Relaxed point defects in CuBSi4BeZnN8 (Pmn21)

Each is one defect in a periodic cell, named by the atoms that it adds and removes. Nearby atoms may have rearranged, and its site needn't be the most stable one. Unless it was free, the lattice is the bulk crystal's, which may come from another functional.

Fe in place of one B atom (B7Be8Cu8FeN64Si32Zn8, charge -1, atomic moments summing to 3.7 μB), loosely relaxed in r2SCAN:
128
Lattice="5.8893 0 9.6031 -5.8893 0 9.6031 5.8893 -10.0506 0" pbc="T T T"
N 0.013 -1.05 1.583
N 4.195 -8.387 1.746
N 1.574 -3.317 1.746
N 2.944 -5.865 2.049
Si 4.418 -6.772 2.42
Be 2.945 -4.131 2.4
Si 1.446 -1.706 2.377
Cu 5.97 -9.26 2.469
N 2.944 -9.02 3.978
N -1.245 -1.665 4.135
N 1.218 -1.699 4.136
N 4.57 -6.849 4.156
N 2.945 -3.951 4.165
N 5.896 -9.401 4.453
N -0.009 -4.213 4.456
Si 4.412 -8.473 4.768
Be 5.91 -5.966 4.805
Zn 2.944 -5.853 4.781
Si 1.467 -3.286 4.836
Si 4.424 -3.286 4.836
B 0 -0.918 4.772
Si 7.37 -8.458 4.86
Cu 2.944 -0.942 4.892
N 0.001 -1.032 6.383
N 1.707 -8.368 6.516
N 4.181 -8.367 6.517
N -0.014 -6.098 6.55
N 5.902 -6.098 6.55
N 7.571 -8.361 6.618
N -1.616 -3.196 6.564
N 1.615 -3.206 6.569
N 4.277 -3.206 6.569
N 2.944 -5.818 6.79
N -2.945 -0.639 6.841
N 2.944 -0.648 6.881
B 2.944 -9.12 7.162
B 8.833 -9.123 7.212
Si 1.481 -6.746 7.178
Si 4.407 -6.745 7.179
Zn 0.001 -4.202 7.209
Zn 5.895 -4.201 7.208
Be 2.945 -4.084 7.212
Si -1.463 -1.574 7.191
Si 1.465 -1.577 7.187
Si 4.424 -1.577 7.187
Cu 5.859 -9.25 7.257
Si 7.363 -6.757 7.256
N 2.944 -8.985 8.754
N 8.833 -9.016 8.816
N 1.326 -6.791 8.891
N 4.561 -6.79 8.892
N -1.244 -1.677 8.942
N 1.235 -1.668 8.942
N 4.654 -1.669 8.942
N -1.329 -6.834 8.988
N 7.218 -6.833 8.988
N -2.944 -3.945 8.965
N 2.945 -3.937 8.965
N -0.011 -9.408 9.223
N 5.898 -9.408 9.223
N 0.013 -4.206 9.215
N 5.878 -4.206 9.215
Si 1.449 -8.412 9.518
Si 4.438 -8.412 9.517
Si 7.364 -8.469 9.599
Si 10.302 -8.469 9.598
Be 0.004 -5.939 9.614
Be 5.883 -5.939 9.613
Zn 2.941 -5.849 9.614
Zn 8.834 -5.841 9.642
Si -1.456 -3.297 9.619
Si 1.467 -3.273 9.622
Si 4.423 -3.274 9.622
Si 7.346 -3.297 9.619
B -0.01 -0.913 9.574
B 5.899 -0.914 9.574
Cu 2.944 -0.816 9.667
Cu -2.946 -0.717 9.677
N 1.516 -8.202 11.189
N 4.371 -8.201 11.189
N -0.013 -1.05 11.187
N 7.583 -8.387 11.349
N -1.572 -3.318 11.349
N -0.031 -6.043 11.378
N 5.919 -6.044 11.377
N 1.62 -3.198 11.36
N 4.272 -3.199 11.36
N 2.944 -5.801 11.641
N -2.945 -1.042 11.597
N 2.945 -0.644 11.646
Fe 2.944 -9.229 12.014
B 8.834 -9.132 11.975
Si 7.359 -6.772 12.023
Si 1.456 -6.727 12.005
Si 4.432 -6.727 12.005
Zn 0.032 -4.207 12.048
Zn 5.861 -4.207 12.049
Be 2.945 -4.079 12.013
Si -1.446 -1.707 11.98
Si 1.462 -1.575 11.978
Si 4.427 -1.576 11.978
Cu 5.807 -9.259 12.071
N -1.218 -1.699 13.739
N 1.245 -1.664 13.737
N 1.345 -6.855 13.757
N 4.542 -6.855 13.757
N 7.208 -6.849 13.759
N 2.945 -3.938 13.778
N 2.944 -9.101 13.947
N 5.881 -9.401 14.056
N 0.01 -4.213 14.059
Si 7.365 -8.472 14.37
Be 5.867 -5.967 14.408
Zn 2.943 -5.85 14.433
Si 1.469 -3.269 14.434
Si 4.422 -3.27 14.434
B -0.001 -0.918 14.375
Si 4.407 -8.458 14.463
Cu 2.945 -0.805 14.465
N -0.001 -1.032 15.986
N 4.206 -8.361 16.221
N 1.618 -3.195 16.167
N 2.944 -5.832 16.463
Be 2.946 -4.081 16.818
Si 1.463 -1.573 16.794
Cu 5.917 -9.249 16.86
Si 4.415 -6.756 16.859
N 1.243 -1.677 18.544

Fe in place of one B atom (B7Be8Cu8FeN64Si32Zn8, charge +1, atomic moments summing to 3.7 μB), loosely relaxed in r2SCAN:
128
Lattice="5.8893 0 9.6031 -5.8893 0 9.6031 5.8893 -10.0506 0" pbc="T T T"
N 0.012 -1.045 1.59
N 1.577 -3.32 1.747
N 4.202 -8.394 1.751
N 2.944 -5.871 2.049
Si 4.417 -6.771 2.425
Be 2.944 -4.145 2.405
Si 1.421 -1.73 2.385
Cu 5.975 -9.25 2.455
N 2.946 -9.028 3.974
N -1.24 -1.665 4.135
N 1.225 -1.701 4.142
N 4.571 -6.849 4.159
N 2.945 -3.948 4.166
N 5.896 -9.395 4.449
N -0.009 -4.212 4.456
Si 4.406 -8.467 4.774
Be 5.904 -5.959 4.813
Zn 2.945 -5.853 4.788
Si 1.464 -3.3 4.839
Si 4.428 -3.301 4.837
B -0.003 -0.915 4.775
Cu 2.947 -0.886 4.843
Si 7.351 -8.437 4.867
N 0.002 -1.025 6.385
N 1.708 -8.368 6.525
N 4.181 -8.37 6.524
N 7.575 -8.36 6.611
N -0.014 -6.099 6.555
N 5.904 -6.1 6.555
N -1.615 -3.196 6.566
N 1.618 -3.199 6.566
N 4.274 -3.201 6.565
N 2.945 -5.82 6.798
N -2.945 -0.646 6.834
N 2.946 -0.647 6.855
B 2.945 -9.129 7.155
B 8.834 -9.124 7.207
Si 1.482 -6.741 7.182
Si 4.408 -6.744 7.182
Zn 0.002 -4.202 7.209
Zn 5.895 -4.202 7.208
Be 2.946 -4.083 7.211
Si -1.46 -1.578 7.188
Si 1.455 -1.581 7.19
Si 4.435 -1.584 7.19
Cu 5.861 -9.243 7.257
Si 7.368 -6.75 7.26
N 2.942 -9.001 8.762
N 8.832 -9.023 8.812
N 1.327 -6.793 8.901
N 4.561 -6.793 8.902
N 1.228 -1.665 8.945
N 4.66 -1.666 8.945
N -1.327 -6.833 8.991
N 7.216 -6.833 8.991
N -2.944 -3.943 8.969
N 2.944 -3.933 8.962
N -1.25 -1.668 8.951
N -0.009 -9.397 9.221
N 5.894 -9.397 9.23
N 0.012 -4.205 9.217
N 5.876 -4.206 9.217
Si 1.449 -8.405 9.508
Si 4.435 -8.406 9.511
Si 7.368 -8.461 9.597
Si 10.297 -8.462 9.596
Be 0.002 -5.934 9.614
Be 5.886 -5.936 9.614
Zn 2.944 -5.836 9.605
Zn 8.834 -5.839 9.643
Si -1.454 -3.304 9.616
Si 1.466 -3.278 9.622
Si 4.423 -3.278 9.622
Si 7.343 -3.306 9.615
B -0.012 -0.907 9.578
B 5.9 -0.909 9.576
Cu 2.944 -0.825 9.627
Cu -2.947 -0.732 9.666
N 1.534 -8.224 11.204
N 4.342 -8.226 11.212
N -0.013 -1.044 11.195
N 7.578 -8.393 11.355
N -0.021 -6.058 11.378
N 5.908 -6.064 11.376
N -1.579 -3.319 11.35
N 1.618 -3.201 11.358
N 4.271 -3.204 11.359
N 2.945 -5.807 11.632
N -2.948 -1.041 11.582
N 2.943 -0.654 11.629
Fe 2.938 -9.265 12.007
B 8.834 -9.143 11.975
Si 7.362 -6.772 12.029
Si 1.463 -6.716 12.015
Si 4.424 -6.719 12.018
Zn 5.856 -4.221 12.05
Be 2.944 -4.078 12.013
Si -1.423 -1.729 11.989
Si 1.459 -1.588 11.984
Si 4.427 -1.588 11.981
Cu 5.805 -9.245 12.062
Zn 0.035 -4.216 12.05
N -1.224 -1.7 13.747
N 1.241 -1.665 13.742
N 7.208 -6.85 13.763
N 1.343 -6.847 13.76
N 4.548 -6.845 13.762
N 2.947 -3.937 13.775
N 2.946 -9.061 13.9
N 5.883 -9.393 14.053
N 0.011 -4.214 14.06
Si 7.376 -8.468 14.377
Be 5.878 -5.957 14.417
Zn 2.945 -5.84 14.438
Si 1.471 -3.274 14.434
Si 4.42 -3.273 14.436
B 0.003 -0.914 14.378
Cu 2.945 -0.808 14.447
Si 4.426 -8.434 14.469
N 0 -1.026 15.988
N 4.201 -8.358 16.213
N 1.619 -3.195 16.168
N 2.945 -5.829 16.46
Cu 5.909 -9.242 16.849
Be 2.945 -4.081 16.822
Si 1.461 -1.579 16.792
Si 4.411 -6.748 16.864
N 1.248 -1.67 18.555

Fe in place of one B atom (B7Be8Cu8FeN64Si32Zn8, charge +3, atomic moments summing to 1.9 μB), loosely relaxed in r2SCAN:
128
Lattice="5.8893 0 9.6031 -5.8893 0 9.6031 5.8893 -10.0506 0" pbc="T T T"
N 0.01 -1.037 1.6
N 4.21 -8.405 1.759
N 1.586 -3.307 1.753
N 2.944 -5.873 2.043
Cu 6.005 -9.23 2.428
Si 4.412 -6.771 2.426
Be 2.945 -4.144 2.414
Si 1.402 -1.736 2.402
N 2.944 -9.025 3.987
N -1.236 -1.669 4.143
N 4.57 -6.843 4.157
N 2.944 -3.943 4.168
N 1.234 -1.691 4.151
N 5.892 -9.398 4.436
N -0.007 -4.217 4.447
Si 4.406 -8.453 4.773
Si 7.34 -8.437 4.848
Be 5.898 -5.956 4.817
Zn 2.942 -5.845 4.79
Si 1.46 -3.307 4.842
Si 4.429 -3.307 4.842
B -0.004 -0.918 4.782
Cu 2.944 -0.851 4.87
N -0.006 -1.023 6.393
N 1.706 -8.372 6.524
N 4.18 -8.371 6.524
N 7.586 -8.369 6.591
N -0.013 -6.104 6.556
N 5.902 -6.105 6.556
N -1.614 -3.2 6.568
N 1.615 -3.201 6.568
N 4.276 -3.201 6.568
N 2.944 -5.817 6.801
N -2.945 -0.647 6.812
N 2.944 -0.644 6.864
B 2.944 -9.134 7.14
Cu 5.873 -9.234 7.236
B 8.834 -9.127 7.211
Si 1.484 -6.738 7.182
Si 4.403 -6.737 7.181
Zn 0 -4.207 7.212
Zn 5.893 -4.207 7.211
Be 2.945 -4.081 7.214
Si -1.467 -1.587 7.192
Si 1.451 -1.59 7.192
Si 4.438 -1.59 7.192
Si 7.37 -6.748 7.251
N 2.944 -9.018 8.756
N 8.833 -9.022 8.821
N 1.335 -6.798 8.91
N 4.555 -6.799 8.909
N -1.328 -6.834 8.983
N 7.217 -6.834 8.982
N -2.945 -3.94 8.969
N 2.945 -3.924 8.965
N -1.271 -1.657 8.964
N 1.222 -1.663 8.951
N 4.668 -1.664 8.951
N 0.001 -9.394 9.23
N 5.887 -9.394 9.229
N 0.005 -4.206 9.221
N 5.884 -4.206 9.221
Si 1.456 -8.406 9.49
Si 4.432 -8.406 9.49
Si 7.366 -8.451 9.594
Si 10.301 -8.452 9.595
Be 0.001 -5.938 9.607
Be 5.887 -5.938 9.607
Zn 2.945 -5.821 9.602
Zn 8.834 -5.835 9.634
Si -1.459 -3.305 9.618
Si 1.46 -3.283 9.623
Si 4.429 -3.284 9.624
Si 7.349 -3.304 9.618
B -0.018 -0.913 9.581
B 5.907 -0.913 9.581
Cu 2.946 -0.828 9.62
Cu -2.946 -0.676 9.732
N 1.615 -8.254 11.24
N 4.274 -8.254 11.24
N -0.01 -1.037 11.203
N 7.566 -8.406 11.361
N -0.009 -6.09 11.369
N 5.897 -6.09 11.368
N -1.585 -3.308 11.356
N 1.614 -3.205 11.36
N 4.276 -3.206 11.361
N 2.944 -5.806 11.635
N -2.945 -0.995 11.604
N 2.944 -0.659 11.637
Fe 2.945 -9.278 11.952
Cu 5.775 -9.23 12.03
B 8.833 -9.148 11.99
Si 7.365 -6.771 12.029
Si 1.475 -6.695 12.035
Si 4.413 -6.695 12.035
Zn 0.031 -4.228 12.042
Zn 5.861 -4.229 12.041
Be 2.945 -4.068 12.019
Si -1.402 -1.736 12.005
Si 1.463 -1.601 11.988
Si 4.426 -1.601 11.988
N 1.236 -1.668 13.746
N 2.944 -9.074 13.792
N 1.35 -6.848 13.763
N 4.539 -6.849 13.762
N 7.207 -6.844 13.759
N 2.945 -3.934 13.776
N -1.235 -1.691 13.755
N 5.885 -9.398 14.039
N 0.008 -4.217 14.051
Si 7.37 -8.453 14.376
Be 5.879 -5.956 14.42
Si 1.465 -3.283 14.439
Si 4.425 -3.283 14.439
B 0.003 -0.919 14.385
Cu 2.945 -0.822 14.413
Si 4.438 -8.438 14.451
Zn 2.945 -5.827 14.451
N 0.005 -1.023 15.996
N 4.192 -8.369 16.193
N 1.616 -3.199 16.171
N 2.944 -5.831 16.46
Cu 5.903 -9.236 16.84
Be 2.945 -4.084 16.823
Si 1.467 -1.587 16.795
Si 4.408 -6.748 16.855
N 1.27 -1.656 18.567

Fe in place of one B atom (B7Be8Cu8FeN64Si32Zn8, charge -3, atomic moments summing to 2.2 μB), loosely relaxed in r2SCAN:
128
Lattice="5.8893 0 9.6031 -5.8893 0 9.6031 5.8893 -10.0506 0" pbc="T T T"
N -0.032 -1.056 1.535
N 4.191 -8.383 1.737
N 1.587 -3.205 1.778
N 2.942 -5.848 2.047
Si 4.44 -6.765 2.421
Be 2.935 -4.075 2.402
Si 1.488 -1.479 2.396
Cu 5.938 -9.277 2.486
N 2.956 -9.022 3.97
N -1.244 -1.679 4.13
N 4.564 -6.846 4.163
N 2.949 -3.938 4.167
N 1.216 -1.677 4.157
N -0.001 -4.209 4.449
N 5.846 -9.417 4.498
Si 7.42 -8.482 4.668
Si 4.42 -8.469 4.775
Be 5.9 -5.951 4.84
Zn 2.956 -5.842 4.767
Si 1.468 -3.266 4.824
Si 4.427 -3.274 4.833
B -0.008 -0.909 4.783
Cu 2.954 -0.98 4.903
N -0.002 -1.045 6.397
N 1.724 -8.358 6.495
N 4.187 -8.361 6.523
N -0.016 -6.088 6.536
N 7.585 -8.376 6.563
N 5.887 -6.087 6.583
N -1.615 -3.206 6.566
N 1.615 -3.212 6.569
N 4.28 -3.213 6.571
N 2.956 -5.811 6.779
N -2.939 -0.648 6.825
N 2.949 -0.655 6.888
Si 1.489 -6.727 7.144
Cu 5.9 -9.238 7.242
B 2.964 -9.12 7.15
B 8.824 -9.114 7.188
Si 4.406 -6.753 7.203
Si 7.36 -6.791 7.227
Zn 0.003 -4.202 7.223
Zn 5.899 -4.201 7.237
Be 2.947 -4.087 7.212
Si -1.46 -1.581 7.194
Si 1.468 -1.579 7.186
Si 4.421 -1.585 7.18
N 2.936 -9.002 8.719
N 8.822 -9.015 8.81
N 1.324 -6.781 8.835
N 4.544 -6.815 8.918
N -1.235 -1.683 8.939
N 1.241 -1.68 8.94
N 4.637 -1.695 8.928
N -1.323 -6.833 8.997
N 7.21 -6.84 8.976
N 2.942 -3.954 8.967
N -2.946 -3.933 8.986
N -0.06 -9.437 9.156
N 5.889 -9.416 9.215
N 0.011 -4.213 9.231
N 5.888 -4.203 9.245
Si 1.41 -8.434 9.393
Si 7.352 -8.472 9.588
Si 10.295 -8.474 9.592
Si 4.406 -8.445 9.558
Be 5.873 -5.959 9.631
Zn 2.919 -5.878 9.647
Zn 8.824 -5.844 9.638
Si -1.453 -3.291 9.64
Si 1.469 -3.283 9.633
Si 4.418 -3.288 9.634
B 0 -0.914 9.573
B 5.867 -0.922 9.554
Be 0.026 -5.964 9.653
Si 7.351 -3.261 9.661
Cu -2.953 -0.752 9.663
Cu 2.943 -0.814 9.661
N 1.389 -8.193 11.004
N 4.327 -8.293 11.221
N 0.018 -1.045 11.181
N 7.592 -8.382 11.338
N 0.007 -6.07 11.415
N 5.893 -6.075 11.388
N -1.562 -3.285 11.366
N 1.624 -3.207 11.367
N 4.265 -3.212 11.367
N 2.953 -5.805 11.64
N -2.864 -0.911 11.594
N 2.949 -0.648 11.641
B 8.841 -9.127 11.964
Si 4.371 -6.814 12.022
Si 7.354 -6.77 12.016
Zn 5.896 -4.2 12.026
Be 2.948 -4.11 12.014
Si -1.432 -1.654 11.976
Si 1.473 -1.581 11.974
Si 4.434 -1.584 11.97
Cu 5.839 -9.257 12.077
Si 1.55 -6.885 12.082
Zn 0.037 -4.24 12.052
Fe 2.537 -9.06 12.16
N -1.199 -1.694 13.737
N 1.257 -1.676 13.735
N 4.563 -6.855 13.779
N 7.221 -6.844 13.757
N 2.947 -3.944 13.784
N 1.323 -6.771 13.853
N 3.062 -9.159 14.004
N 5.926 -9.404 14.06
N 0.004 -4.204 14.07
Si 7.389 -8.47 14.353
Be 5.871 -5.959 14.394
Zn 2.958 -5.858 14.446
Si 1.47 -3.281 14.436
Si 4.425 -3.278 14.429
B 0.015 -0.92 14.37
Si 4.463 -8.453 14.484
Cu 2.953 -0.811 14.453
N 0.002 -1.043 15.98
N 4.227 -8.354 16.237
N 1.621 -3.202 16.172
N 2.949 -5.831 16.481
Cu 5.95 -9.244 16.82
Be 2.944 -4.087 16.833
Si 1.466 -1.577 16.788
Si 4.419 -6.752 16.868
N 1.231 -1.671 18.529

Fe in place of one B atom (B7Be8Cu8FeN64Si32Zn8, charge -2, atomic moments summing to 3 μB), loosely relaxed in r2SCAN:
128
Lattice="5.8893 0 9.6031 -5.8893 0 9.6031 5.8893 -10.0506 0" pbc="T T T"
N 0.009 -1.04 1.577
N 4.195 -8.388 1.747
N 1.579 -3.284 1.752
N 2.943 -5.861 2.05
Si 4.44 -6.768 2.416
Be 2.946 -4.116 2.398
Si 1.471 -1.653 2.371
Cu 5.989 -9.249 2.478
N 2.948 -9.021 3.97
N -1.241 -1.664 4.13
N 1.22 -1.691 4.133
N 4.569 -6.847 4.156
N 2.946 -3.946 4.161
N 5.898 -9.397 4.455
N -0.005 -4.208 4.453
Si 4.415 -8.469 4.759
Be 5.907 -5.957 4.816
Zn 2.947 -5.85 4.762
Si 1.467 -3.279 4.827
Si 4.424 -3.278 4.829
B 0.005 -0.914 4.768
Si 7.384 -8.447 4.863
Cu 2.945 -0.976 4.913
N 0.004 -1.038 6.379
N 1.711 -8.363 6.5
N 4.183 -8.364 6.505
N 7.571 -8.358 6.635
N -0.017 -6.091 6.55
N 5.902 -6.089 6.562
N -1.613 -3.199 6.56
N 1.612 -3.209 6.565
N 4.278 -3.209 6.567
N 2.946 -5.814 6.773
N -2.943 -0.646 6.82
N 2.945 -0.649 6.897
B 2.948 -9.125 7.142
Cu 5.858 -9.25 7.24
B 8.833 -9.117 7.227
Si 1.484 -6.736 7.159
Si 4.406 -6.74 7.171
Zn 0.001 -4.201 7.221
Zn 5.894 -4.199 7.221
Be 2.946 -4.086 7.207
Si -1.462 -1.576 7.184
Si 1.469 -1.581 7.187
Si 4.421 -1.582 7.188
Si 7.363 -6.755 7.266
N 2.943 -9.003 8.714
N 8.831 -9.018 8.828
N 1.329 -6.796 8.86
N 4.552 -6.803 8.878
N -1.238 -1.677 8.933
N 1.237 -1.678 8.94
N 4.651 -1.68 8.941
N -1.322 -6.833 9.002
N 7.212 -6.833 8.998
N -2.945 -3.94 8.97
N 2.944 -3.947 8.96
N -0.037 -9.425 9.187
N 5.915 -9.42 9.196
N 0.009 -4.209 9.229
N 5.881 -4.21 9.23
Si 1.436 -8.435 9.441
Si 4.439 -8.439 9.477
Si 7.361 -8.47 9.601
Si 10.302 -8.471 9.602
Be 0.026 -5.959 9.647
Be 5.863 -5.96 9.64
Zn 2.935 -5.867 9.626
Zn 8.834 -5.841 9.647
Si -1.457 -3.289 9.628
Si 1.469 -3.281 9.625
Si 4.42 -3.283 9.624
Si 7.347 -3.288 9.627
B -0.003 -0.914 9.569
B 5.89 -0.915 9.567
Cu -2.944 -0.754 9.674
Cu 2.944 -0.824 9.667
N 4.396 -8.26 11.126
N 1.452 -8.234 11.081
N -0.009 -1.041 11.181
N 7.586 -8.389 11.348
N 0.01 -6.072 11.405
N 5.879 -6.078 11.396
N -1.577 -3.283 11.356
N 1.618 -3.197 11.358
N 4.273 -3.199 11.357
N 2.946 -5.779 11.624
N -2.943 -0.921 11.625
N 2.946 -0.648 11.644
B 8.836 -9.132 11.97
Si 1.555 -6.844 12.049
Si 4.336 -6.834 12.034
Si 7.34 -6.771 12.017
Zn 0.032 -4.231 12.042
Zn 5.862 -4.233 12.036
Be 2.945 -4.09 12.004
Si -1.468 -1.654 11.975
Si 1.458 -1.577 11.974
Si 4.433 -1.579 11.973
Cu 5.808 -9.254 12.079
Fe 2.873 -8.971 12.131
N -1.218 -1.691 13.737
N 1.243 -1.665 13.734
N 1.328 -6.828 13.82
N 4.557 -6.849 13.801
N 7.212 -6.847 13.758
N 2.945 -3.939 13.777
N 2.959 -9.135 14.032
N 5.886 -9.399 14.058
N 0.006 -4.206 14.062
Si 7.37 -8.47 14.358
Be 5.867 -5.962 14.407
Zn 2.948 -5.85 14.441
Si 1.467 -3.271 14.428
Si 4.423 -3.272 14.426
B -0.002 -0.916 14.372
Cu 2.946 -0.81 14.449
Si 4.413 -8.452 14.487
N -0.003 -1.039 15.983
N 4.212 -8.356 16.246
N 1.618 -3.198 16.165
N 2.946 -5.825 16.477
Cu 5.932 -9.249 16.838
Be 2.946 -4.081 16.822
Si 1.465 -1.575 16.787
Si 4.416 -6.752 16.874
N 1.239 -1.676 18.536

Fe in place of one B atom (B7Be8Cu8FeN64Si32Zn8, atomic moments summing to 4.7 μB), loosely relaxed in r2SCAN:
128
Lattice="5.8893 0 9.6031 -5.8893 0 9.6031 5.8893 -10.0506 0" pbc="T T T"
N 0.013 -1.049 1.588
N 1.577 -3.32 1.746
N 4.2 -8.395 1.751
N 2.944 -5.869 2.049
Si 4.415 -6.775 2.423
Be 2.945 -4.139 2.403
Si 1.433 -1.723 2.381
Cu 5.974 -9.256 2.463
N 2.944 -9.023 3.98
N -1.243 -1.664 4.135
N 1.226 -1.697 4.137
N 4.57 -6.849 4.157
N 2.946 -3.948 4.166
N 5.896 -9.399 4.448
N -0.008 -4.212 4.454
Si 4.407 -8.471 4.772
Be 5.905 -5.961 4.809
Zn 2.944 -5.852 4.786
Si 1.466 -3.29 4.838
Si 4.426 -3.291 4.838
B 0 -0.918 4.774
Si 7.354 -8.446 4.864
Cu 2.946 -0.898 4.875
N 0.001 -1.029 6.383
N 1.707 -8.368 6.521
N 4.181 -8.368 6.521
N 7.575 -8.363 6.608
N -0.015 -6.1 6.553
N 5.904 -6.101 6.553
N -1.615 -3.196 6.565
N 1.616 -3.202 6.567
N 4.276 -3.203 6.568
N 2.944 -5.819 6.796
N -2.945 -0.639 6.844
N 2.944 -0.644 6.867
B 2.944 -9.123 7.16
B 8.834 -9.126 7.21
Si 1.481 -6.744 7.182
Si 4.407 -6.744 7.182
Zn 0.002 -4.201 7.208
Zn 5.894 -4.2 7.208
Be 2.945 -4.081 7.212
Si -1.463 -1.574 7.19
Si 1.464 -1.576 7.187
Si 4.426 -1.576 7.187
Cu 5.86 -9.247 7.259
Si 7.366 -6.756 7.258
N 2.943 -8.986 8.759
N 8.832 -9.02 8.813
N 1.327 -6.793 8.901
N 4.561 -6.792 8.901
N -1.251 -1.674 8.946
N 1.233 -1.666 8.941
N 4.656 -1.666 8.942
N -1.33 -6.837 8.988
N 7.218 -6.837 8.988
N -2.945 -3.945 8.966
N 2.945 -3.933 8.964
N -0.009 -9.405 9.229
N 5.895 -9.406 9.229
N 0.012 -4.207 9.216
N 5.878 -4.207 9.216
Si 1.446 -8.411 9.51
Si 4.441 -8.411 9.508
Si 7.366 -8.471 9.597
Si 10.299 -8.471 9.597
Be 0.001 -5.939 9.612
Be 5.886 -5.939 9.611
Zn 2.943 -5.838 9.606
Zn 8.834 -5.841 9.642
Si -1.455 -3.301 9.616
Si 1.466 -3.273 9.621
Si 4.424 -3.273 9.62
Si 7.345 -3.301 9.616
B -0.012 -0.915 9.574
B 5.9 -0.915 9.574
Cu 2.944 -0.818 9.665
Cu -2.946 -0.707 9.675
N 1.539 -8.22 11.208
N 4.346 -8.221 11.206
N -0.014 -1.049 11.191
N -1.575 -3.321 11.349
N 7.577 -8.396 11.354
N -0.026 -6.057 11.376
N 5.914 -6.058 11.375
N 1.617 -3.201 11.359
N 4.273 -3.202 11.359
N 2.944 -5.806 11.636
N -2.945 -1.033 11.587
N 2.944 -0.648 11.646
Fe 2.943 -9.257 11.995
B 8.833 -9.139 11.98
Si 7.362 -6.775 12.025
Si 1.458 -6.713 12.013
Si 4.43 -6.715 12.012
Zn 0.034 -4.213 12.047
Zn 5.86 -4.214 12.048
Be 2.945 -4.075 12.013
Si -1.433 -1.723 11.984
Si 1.465 -1.582 11.98
Si 4.423 -1.582 11.98
Cu 5.801 -9.255 12.065
N -1.225 -1.698 13.739
N 1.243 -1.663 13.738
N 1.345 -6.85 13.758
N 4.544 -6.849 13.758
N 7.208 -6.85 13.76
N 2.944 -3.936 13.776
N 2.944 -9.068 13.887
N 5.881 -9.398 14.051
N 0.01 -4.213 14.057
Si 7.37 -8.471 14.376
Be 5.874 -5.961 14.412
Zn 2.944 -5.84 14.439
Si 1.469 -3.268 14.435
Si 4.421 -3.269 14.435
B 0 -0.918 14.377
Si 4.422 -8.445 14.466
Cu 2.945 -0.807 14.467
N -0.001 -1.028 15.986
N 4.201 -8.362 16.21
N 1.618 -3.195 16.168
N 2.944 -5.831 16.462
Be 2.946 -4.08 16.819
Si 1.463 -1.574 16.792
Cu 5.916 -9.246 16.862
Si 4.412 -6.755 16.86
N 1.249 -1.674 18.549
